Relaxed structures from a DFT study of the gas-phase oxidative addition Ru(cod)(CO)2 + SiH4 → RuH(SiH3)(cod)(CO)2; cod: 1,5-cyclooctadiene

They can include metastable forms and fragments. Learned potentials proposed many of the starting structures.

A free molecule (10 C, 16 H, 2 O, 1 Ru and 1 Si atoms, singlet), relaxed in ωB97X-D3(BJ):
30
pbc="F F F"
Ru 1.195 0.356 0.073
C -0.659 0.695 -1.153
H -0.347 0.927 -2.175
C -0.541 1.726 -0.213
H -0.154 2.683 -0.577
C -1.349 1.832 1.065
H -2.371 2.183 0.825
H -0.886 2.615 1.682
C -1.399 0.525 1.867
H -2.288 -0.065 1.595
H -1.515 0.761 2.936
C -0.161 -0.35 1.695
H 0.45 -0.478 2.591
C -0.078 -1.364 0.729
H 0.573 -2.214 0.953
C -1.177 -1.667 -0.272
H -0.784 -2.398 -0.994
H -2.009 -2.178 0.248
C -1.684 -0.43 -1.027
H -1.994 -0.729 -2.038
H -2.587 -0.023 -0.546
C 2.713 -0.433 0.902
O 3.606 -0.918 1.42
C 2.249 1.503 -1.019
O 2.857 2.208 -1.679
H 1.365 1.501 1.227
Si 1.643 -1.268 -1.701
H 1.806 -2.67 -1.206
H 2.918 -0.982 -2.43
H 0.61 -1.35 -2.778
